Relaxed structures from a DFT study of interstitial Li at the 30° Shockley partial in Ge (Fd-3m)

They can include metastable forms and reference structures, such as a clean host or a free molecule. Learned potentials proposed many of the starting structures, and made any amorphous part.

The defect in the dipole's cell (Ge576Li, charge +1), relaxed in r2SCAN:
577
Lattice="21.4749 -19.7064 0.976 20.3655 19.7064 -0.8394 0 0 16.0607" pbc="T T T"
Ge 12.512 9.423 -0.335
Ge 28.77 10.257 -0.28
Ge 17.225 6.146 -0.161
Ge 26.492 6.965 -0.19
Ge 26.472 9.415 -0.198
Ge 14.853 10.23 -0.213
Ge 14.88 12.701 -0.189
Ge 21.94 2.862 -0.052
Ge 17.278 3.688 -0.093
Ge 24.242 3.688 -0.081
Ge 24.187 6.142 -0.135
Ge 19.546 6.959 -0.132
Ge 19.528 9.417 -0.147
Ge 21.848 10.234 -0.144
Ge 21.858 12.692 -0.112
Ge 17.219 13.507 -0.123
Ge 24.172 13.515 -0.141
Ge 24.209 15.972 -0.074
Ge 17.297 15.97 -0.041
Ge 19.634 16.812 -0.019
Ge 19.743 -0.414 0.087
Ge 15.199 0.407 0.073
Ge 22.042 0.407 0.064
Ge 12.934 -0.426 0.154
Ge 12.97 -2.897 0.287
Ge 26.884 -2.86 0.267
Ge 29.32 -6.949 0.426
Ge 10.747 -6.299 0.46
Ge 31.659 -6.103 0.529
Ge 10.741 -3.892 0.46
Ge 31.625 -3.608 0.461
Ge 8.411 -7.018 0.585
Ge 6.144 -2.892 0.704
Ge 33.991 -2.846 0.886
Ge 6.204 -0.406 0.879
Ge 3.949 0.433 0.978
Li 36.475 -1.616 1.103
Ge 41.302 -0.424 1.11
Ge 39.018 0.422 1.17
Ge 4.234 2.891 1.204
Ge 34.181 -0.347 1.329
Ge 6.603 3.691 1.283
Ge 6.647 6.158 1.37
Ge 34.56 3.779 1.495
Ge 34.583 6.218 1.538
Ge 8.996 6.942 1.582
Ge 11.345 10.267 1.644
Ge 32.251 3.025 1.718
Ge 13.711 6.138 1.749
Ge 29.955 7.016 1.671
Ge 29.942 9.455 1.695
Ge 9.6 -0.65 1.794
Ge 11.434 2.813 1.755
Ge 13.754 3.672 1.833
Ge 27.664 6.159 1.805
Ge 16.04 6.959 1.83
Ge 16.03 9.423 1.81
Ge 25.315 10.229 1.82
Ge 25.316 12.679 1.846
Ge 18.457 2.865 1.939
Ge 25.415 2.869 1.927
Ge 20.769 3.682 1.944
Ge 27.706 3.705 1.86
Ge 20.713 6.138 1.885
Ge 23.026 6.956 1.873
Ge 23.004 9.41 1.861
Ge 18.359 10.235 1.857
Ge 18.381 12.697 1.889
Ge 20.707 13.516 1.906
Ge 30.072 -0.393 2.017
Ge 25.548 0.413 2.018
Ge 20.761 15.974 1.981
Ge 23.082 16.81 1.959
Ge 16.285 -0.417 2.135
Ge 23.249 -0.415 2.061
Ge 11.748 0.386 2.134
Ge 18.585 0.411 2.092
Ge 18.765 -16.807 2.194
Ge 21.091 -15.982 2.172
Ge 21.137 -13.522 2.247
Ge 21.065 -3.687 2.21
Ge 16.42 -2.872 2.226
Ge 23.377 -2.869 2.214
Ge 16.525 -12.681 2.305
Ge 23.465 -12.705 2.264
Ge 16.524 -10.23 2.331
Ge 23.478 -10.243 2.296
Ge 18.836 -9.414 2.292
Ge 25.808 -9.43 2.345
Ge 18.811 -6.96 2.279
Ge 25.794 -6.966 2.324
Ge 14.172 -6.161 2.346
Ge 21.124 -6.143 2.268
Ge 14.128 -3.707 2.292
Ge 28.076 -3.679 2.321
Ge 28.123 -6.145 2.406
Ge 9.582 -3.007 2.434
Ge 30.395 -2.817 2.407
Ge 32.197 0.68 2.391
Ge 30.49 -10.278 2.512
Ge 11.895 -9.456 2.456
Ge 11.881 -7.017 2.48
Ge 32.837 -6.952 2.576
Ge 7.256 -6.214 2.612
Ge 7.278 -3.776 2.657
Ge 35.191 -6.176 2.783
Ge 7.579 0.378 2.803
Ge 35.228 -3.707 2.887
Ge 37.65 -2.94 3.011
Ge 2.834 -0.424 2.978
Ge 0.551 0.423 3.039
Ge 37.908 -0.431 3.2
Ge 35.625 0.404 3.268
Ge 7.801 2.827 3.273
Ge 35.698 2.894 3.444
Ge 10.175 6.083 3.626
Ge 33.427 7.018 3.566
Ge 10.172 3.586 3.688
Ge 31.092 3.896 3.698
Ge 31.089 6.302 3.693
Ge 12.511 6.939 3.728
Ge 12.514 9.423 3.683
Ge 28.788 10.241 3.734
Ge 26.504 6.971 3.822
Ge 26.478 9.421 3.816
Ge 14.851 10.239 3.805
Ge 14.871 12.712 3.838
Ge 14.949 2.856 3.886
Ge 28.864 2.896 3.866
Ge 17.271 3.681 3.925
Ge 24.251 3.686 3.933
Ge 17.218 6.141 3.856
Ge 24.199 6.141 3.878
Ge 19.541 6.956 3.883
Ge 19.527 9.416 3.867
Ge 21.847 10.234 3.871
Ge 21.864 12.693 3.901
Ge 17.217 13.499 3.906
Ge 24.181 13.516 3.871
Ge 24.229 15.975 3.937
Ge 28.897 0.425 4.002
Ge 21.948 2.864 3.961
Ge 17.302 15.956 4.042
Ge 19.627 16.811 4.008
Ge 19.792 -0.411 4.089
Ge 26.633 -0.412 4.08
Ge 15.073 0.404 4.123
Ge 22.091 0.41 4.066
Ge 22.222 -16.811 4.172
Ge 17.634 -15.974 4.225
Ge 24.562 -15.983 4.196
Ge 17.593 -3.691 4.233
Ge 24.555 -3.694 4.246
Ge 19.895 -2.866 4.205
Ge 12.766 -0.452 4.233
Ge 17.67 -13.515 4.292
Ge 24.619 -13.522 4.275
Ge 19.987 -12.697 4.265
Ge 26.959 -12.712 4.343
Ge 19.992 -10.239 4.296
Ge 15.366 -9.417 4.349
Ge 22.312 -9.423 4.3
Ge 15.344 -6.967 4.341
Ge 22.289 -6.965 4.286
Ge 24.611 -6.152 4.315
Ge 17.65 -6.145 4.288
Ge 12.971 -2.899 4.309
Ge 26.869 -2.86 4.288
Ge 13.067 -10.258 4.431
Ge 26.983 -10.242 4.367
Ge 29.329 -6.948 4.441
Ge 29.323 -9.431 4.49
Ge 10.7 -6.169 4.485
Ge 31.668 -6.096 4.542
Ge 10.683 -3.707 4.492
Ge 31.679 -3.603 4.479
Ge 8.407 -7.018 4.602
Ge 6.187 -2.922 4.709
Ge 6.402 -0.455 4.825
Ge 34.066 -2.854 4.889
Ge 4.1 0.412 4.942
Ge 32.304 0.645 4.95
Ge 41.235 -0.423 5.173
Ge 4.256 2.881 5.207
Ge 34.442 -0.422 5.254
Ge 38.954 0.428 5.27
Ge 6.617 3.682 5.278
Ge 6.656 6.152 5.374
Ge 34.583 3.781 5.477
Ge 34.591 6.219 5.546
Ge 32.287 3.001 5.604
Ge 9.002 6.941 5.592
Ge 29.949 7.024 5.74
Ge 29.941 9.46 5.739
Ge 11.344 10.27 5.659
Ge 11.403 2.795 5.785
Ge 13.7 6.126 5.769
Ge 27.659 6.162 5.828
Ge 16.033 6.951 5.846
Ge 16.027 9.416 5.824
Ge 25.313 10.226 5.835
Ge 30.255 -0.366 5.93
Ge 13.736 3.654 5.854
Ge 27.7 3.709 5.87
Ge 20.715 6.139 5.897
Ge 23.027 6.956 5.884
Ge 23.003 9.409 5.874
Ge 18.36 10.226 5.874
Ge 18.387 12.686 5.908
Ge 25.31 12.675 5.868
Ge 20.711 13.514 5.918
Ge 18.462 2.866 5.952
Ge 25.409 2.87 5.951
Ge 20.772 3.683 5.956
Ge 20.772 15.973 5.995
Ge 23.095 16.811 5.967
Ge 16.323 -0.418 6.1
Ge 23.22 -0.416 6.11
Ge 18.613 0.412 6.074
Ge 25.509 0.415 6.084
Ge 18.755 -16.802 6.219
Ge 21.083 -15.978 6.195
Ge 21.062 -3.688 6.227
Ge 16.425 -2.873 6.232
Ge 23.372 -2.87 6.233
Ge 21.133 -13.519 6.267
Ge 16.53 -12.677 6.314
Ge 23.46 -12.698 6.283
Ge 16.525 -10.228 6.346
Ge 23.479 -10.236 6.312
Ge 18.837 -9.414 6.309
Ge 18.809 -6.96 6.299
Ge 25.802 -6.958 6.338
Ge 21.121 -6.144 6.287
Ge 14.134 -3.71 6.313
Ge 28.097 -3.661 6.331
Ge 11.574 0.359 6.257
Ge 11.895 -9.459 6.443
Ge 25.811 -9.423 6.362
Ge 11.886 -7.023 6.443
Ge 14.177 -6.163 6.354
Ge 28.135 -6.132 6.417
Ge 30.43 -2.8 6.402
Ge 30.491 -10.279 6.527
Ge 32.834 -6.95 6.595
Ge 7.249 -6.22 6.634
Ge 9.55 -2.996 6.583
Ge 7.255 -3.784 6.705
Ge 35.179 -6.161 6.814
Ge 35.22 -3.692 6.912
Ge 2.902 -0.421 6.935
Ge 7.392 0.416 6.927
Ge 37.578 -2.883 6.994
Ge 0.618 0.422 7.011
Ge 37.737 -0.414 7.246
Ge 9.529 -0.644 7.258
Ge 7.765 2.849 7.306
Ge 35.438 0.457 7.355
Ge 35.654 2.922 7.473
Ge 10.166 6.087 7.645
Ge 33.43 7.017 7.578
Ge 10.154 3.593 7.709
Ge 31.15 3.709 7.694
Ge 31.137 6.171 7.698
Ge 12.505 6.94 7.744
Ge 12.513 9.423 7.696
Ge 26.492 6.965 7.841
Ge 26.472 9.415 7.833
Ge 14.853 10.234 7.818
Ge 28.77 10.258 7.75
Ge 14.881 12.704 7.843
Ge 14.964 2.856 7.897
Ge 28.864 2.898 7.874
Ge 17.278 3.688 7.938
Ge 17.224 6.147 7.87
Ge 24.187 6.142 7.895
Ge 19.547 6.957 7.899
Ge 19.529 9.415 7.885
Ge 21.848 10.233 7.887
Ge 21.857 12.692 7.919
Ge 17.221 13.513 7.91
Ge 24.172 13.515 7.89
Ge 29.065 0.45 7.953
Ge 21.94 2.862 7.978
Ge 24.242 3.688 7.95
Ge 17.287 15.974 7.993
Ge 24.211 15.971 7.958
Ge 19.625 16.811 8.012
Ge 19.743 -0.414 8.118
Ge 26.759 -0.409 8.061
Ge 15.198 0.407 8.104
Ge 22.041 0.407 8.094
Ge 22.237 -16.812 8.18
Ge 17.612 -15.974 8.248
Ge 24.575 -15.985 8.2
Ge 19.886 -2.868 8.222
Ge 12.934 -0.426 8.184
Ge 17.661 -13.515 8.31
Ge 24.626 -13.523 8.283
Ge 19.98 -12.698 8.283
Ge 19.993 -10.239 8.312
Ge 22.313 -9.421 8.317
Ge 22.296 -6.962 8.3
Ge 17.638 -6.145 8.305
Ge 24.619 -6.146 8.328
Ge 17.584 -3.689 8.25
Ge 24.563 -3.686 8.259
Ge 12.969 -2.897 8.317
Ge 26.885 -2.861 8.298
Ge 26.966 -12.72 8.352
Ge 13.05 -10.242 8.446
Ge 26.985 -10.248 8.38
Ge 15.36 -9.423 8.365
Ge 15.332 -6.972 8.359
Ge 29.322 -9.431 8.504
Ge 29.324 -6.947 8.457
Ge 10.747 -6.299 8.49
Ge 10.741 -3.892 8.49
Ge 31.663 -3.594 8.497
Ge 8.41 -7.018 8.616
Ge 31.659 -6.09 8.56
Ge 6.145 -2.892 8.734
Ge 34.033 -2.83 8.913
Ge 6.205 -0.406 8.909
Ge 3.949 0.433 9.007
Ge 41.297 -0.423 9.141
Ge 39.016 0.426 9.198
Ge 4.234 2.891 9.234
Ge 6.603 3.691 9.313
Ge 34.254 -0.38 9.374
Ge 6.647 6.158 9.4
Ge 34.558 3.777 9.523
Ge 34.583 6.215 9.568
Ge 8.996 6.942 9.612
Ge 32.255 3.007 9.749
Ge 29.955 7.017 9.702
Ge 29.942 9.455 9.726
Ge 11.345 10.269 9.673
Ge 9.6 -0.65 9.825
Ge 11.434 2.813 9.785
Ge 13.712 6.138 9.779
Ge 27.665 6.159 9.835
Ge 16.03 9.424 9.84
Ge 13.754 3.673 9.864
Ge 27.707 3.705 9.89
Ge 20.713 6.138 9.916
Ge 16.04 6.96 9.861
Ge 23.026 6.956 9.904
Ge 23.004 9.41 9.891
Ge 18.36 10.235 9.888
Ge 25.315 10.229 9.85
Ge 18.38 12.696 9.918
Ge 25.316 12.679 9.877
Ge 20.705 13.517 9.936
Ge 30.085 -0.389 10.049
Ge 25.548 0.413 10.049
Ge 18.457 2.864 9.97
Ge 25.415 2.869 9.957
Ge 20.769 3.682 9.974
Ge 20.761 15.976 10.007
Ge 23.082 16.81 9.989
Ge 23.249 -0.415 10.091
Ge 18.584 0.41 10.123
Ge 18.767 -16.808 10.222
Ge 21.089 -15.979 10.202
Ge 21.065 -3.687 10.24
Ge 23.377 -2.869 10.244
Ge 16.285 -0.417 10.165
Ge 11.748 0.386 10.165
Ge 21.139 -13.52 10.277
Ge 16.524 -12.679 10.334
Ge 23.465 -12.703 10.294
Ge 23.479 -10.242 10.326
Ge 18.835 -9.414 10.322
Ge 18.811 -6.96 10.309
Ge 21.124 -6.143 10.299
Ge 14.128 -3.707 10.322
Ge 16.42 -2.872 10.256
Ge 16.524 -10.229 10.361
Ge 25.809 -9.429 10.375
Ge 25.795 -6.966 10.354
Ge 14.172 -6.161 10.377
Ge 28.123 -6.144 10.435
Ge 28.08 -3.679 10.35
Ge 30.399 -2.816 10.427
Ge 32.233 0.65 10.384
Ge 30.49 -10.278 10.542
Ge 11.895 -9.456 10.486
Ge 11.882 -7.018 10.51
Ge 9.583 -3.007 10.465
Ge 32.839 -6.951 10.602
Ge 7.256 -6.214 10.643
Ge 7.279 -3.776 10.687
Ge 35.188 -6.166 10.814
Ge 7.579 0.379 10.833
Ge 35.235 -3.699 10.9
Ge 37.603 -2.894 10.975
Ge 2.836 -0.424 11.008
Ge 0.554 0.423 11.065
Ge 37.885 -0.435 11.186
Ge 35.633 0.412 11.291
Ge 7.801 2.827 11.303
Ge 35.697 2.895 11.475
Ge 33.427 7.018 11.595
Ge 10.172 3.586 11.718
Ge 31.094 3.892 11.722
Ge 10.175 6.083 11.656
Ge 31.09 6.298 11.722
Ge 12.514 9.424 11.711
Ge 12.511 6.939 11.758
Ge 26.478 9.421 11.847
Ge 14.851 10.241 11.836
Ge 28.788 10.241 11.764
Ge 14.949 2.856 11.916
Ge 28.866 2.896 11.895
Ge 17.218 6.141 11.886
Ge 24.199 6.141 11.908
Ge 19.541 6.956 11.914
Ge 26.504 6.971 11.852
Ge 19.527 9.415 11.898
Ge 21.847 10.235 11.901
Ge 14.871 12.714 11.862
Ge 21.864 12.694 11.93
Ge 17.215 13.507 11.931
Ge 24.181 13.516 11.902
Ge 28.899 0.425 12.027
Ge 21.948 2.864 11.992
Ge 17.271 3.681 11.956
Ge 24.251 3.686 11.963
Ge 17.29 15.969 11.987
Ge 24.229 15.975 11.966
Ge 19.62 16.81 12.033
Ge 19.792 -0.411 12.12
Ge 26.635 -0.411 12.11
Ge 22.09 0.41 12.096
Ge 22.223 -16.811 12.2
Ge 17.632 -15.968 12.25
Ge 24.563 -15.982 12.226
Ge 19.895 -2.866 12.236
Ge 15.073 0.404 12.153
Ge 17.671 -13.512 12.321
Ge 24.619 -13.521 12.305
Ge 19.987 -12.695 12.294
Ge 19.992 -10.237 12.326
Ge 22.312 -9.422 12.33
Ge 22.29 -6.964 12.316
Ge 24.612 -6.151 12.344
Ge 17.65 -6.145 12.318
Ge 17.593 -3.692 12.263
Ge 24.555 -3.694 12.276
Ge 12.971 -2.9 12.34
Ge 26.869 -2.86 12.315
Ge 12.766 -0.452 12.263
Ge 26.96 -12.712 12.373
Ge 26.984 -10.242 12.397
Ge 15.366 -9.417 12.379
Ge 15.344 -6.967 12.372
Ge 13.067 -10.258 12.462
Ge 29.323 -9.431 12.52
Ge 29.33 -6.947 12.47
Ge 10.7 -6.17 12.515
Ge 10.684 -3.707 12.523
Ge 31.679 -3.601 12.501
Ge 8.407 -7.018 12.632
Ge 31.669 -6.094 12.568
Ge 6.187 -2.922 12.74
Ge 34.068 -2.851 12.902
Ge 6.402 -0.455 12.856
Ge 4.101 0.412 12.972
Ge 32.303 0.644 12.95
Ge 41.243 -0.425 13.2
Ge 38.967 0.442 13.226
Ge 4.256 2.881 13.237
Ge 34.44 -0.419 13.266
Ge 6.618 3.682 13.309
Ge 6.657 6.153 13.404
Ge 34.581 3.785 13.502
Ge 32.287 2.995 13.628
Ge 34.591 6.221 13.577
Ge 9.002 6.941 13.622
Ge 11.345 10.271 13.688
Ge 11.403 2.795 13.815
Ge 13.7 6.126 13.799
Ge 29.95 7.023 13.768
Ge 29.942 9.459 13.769
Ge 13.736 3.654 13.884
Ge 27.7 3.708 13.898
Ge 20.715 6.139 13.927
Ge 27.659 6.162 13.858
Ge 16.033 6.95 13.877
Ge 23.028 6.956 13.914
Ge 16.028 9.416 13.852
Ge 23.003 9.409 13.904
Ge 18.359 10.229 13.902
Ge 25.313 10.226 13.866
Ge 18.386 12.691 13.931
Ge 25.31 12.675 13.898
Ge 20.711 13.514 13.947
Ge 30.26 -0.36 13.954
Ge 18.462 2.865 13.982
Ge 25.41 2.87 13.981
Ge 20.772 3.683 13.987
Ge 20.769 15.973 14.018
Ge 23.093 16.811 13.996
Ge 16.323 -0.418 14.13
Ge 23.221 -0.416 14.14
Ge 18.613 0.412 14.104
Ge 25.51 0.415 14.113
Ge 18.757 -16.794 14.242
Ge 21.086 -15.976 14.224
Ge 21.134 -13.517 14.296
Ge 16.531 -12.677 14.343
Ge 23.461 -12.697 14.313
Ge 23.479 -10.236 14.342
Ge 18.837 -9.413 14.339
Ge 18.809 -6.959 14.329
Ge 21.122 -6.144 14.317
Ge 14.134 -3.71 14.344
Ge 21.062 -3.688 14.258
Ge 16.425 -2.874 14.263
Ge 23.373 -2.87 14.262
Ge 11.574 0.36 14.287
Ge 16.526 -10.228 14.377
Ge 25.811 -9.423 14.392
Ge 25.801 -6.958 14.368
Ge 14.178 -6.164 14.385
Ge 28.134 -6.133 14.445
Ge 28.092 -3.662 14.359
Ge 30.423 -2.796 14.417
Ge 11.895 -9.459 14.473
Ge 11.886 -7.023 14.473
Ge 30.492 -10.278 14.556
Ge 32.834 -6.947 14.62
Ge 9.549 -2.996 14.614
Ge 7.249 -6.22 14.664
Ge 7.255 -3.784 14.736
Ge 35.182 -6.162 14.843
Ge 35.218 -3.686 14.931
Ge 37.607 -2.896 14.974
Ge 2.903 -0.421 14.966
Ge 0.619 0.424 15.039
Ge 7.392 0.417 14.958
Ge 37.771 -0.381 15.213
Ge 9.529 -0.644 15.289
Ge 7.765 2.85 15.337
Ge 35.425 0.47 15.361
Ge 35.654 2.935 15.501
Ge 33.43 7.018 15.608
Ge 10.154 3.593 15.74
Ge 31.149 3.708 15.716
Ge 10.166 6.087 15.676
Ge 31.137 6.171 15.726
Ge 12.505 6.939 15.775
Ge 14.964 2.856 15.928
Ge 28.863 2.898 15.903
Ge 29.065 0.451 15.976
Ge 26.759 -0.409 16.09
Ge 22.238 -16.81 16.209
Ge 24.576 -15.984 16.23
Ge 17.616 -15.976 16.276
Ge 17.661 -13.515 16.34
Ge 24.626 -13.523 16.313
Ge 19.981 -12.698 16.312
Ge 19.993 -10.239 16.342
Ge 22.313 -9.421 16.347
Ge 22.295 -6.962 16.331
Ge 17.638 -6.145 16.335
Ge 17.584 -3.689 16.281
Ge 24.562 -3.686 16.289
Ge 19.887 -2.868 16.253
Ge 26.967 -12.72 16.382
Ge 26.984 -10.248 16.41
Ge 15.36 -9.423 16.396
Ge 15.333 -6.973 16.39
Ge 24.618 -6.146 16.359
Ge 13.05 -10.241 16.478
Ge 29.322 -9.434 16.534
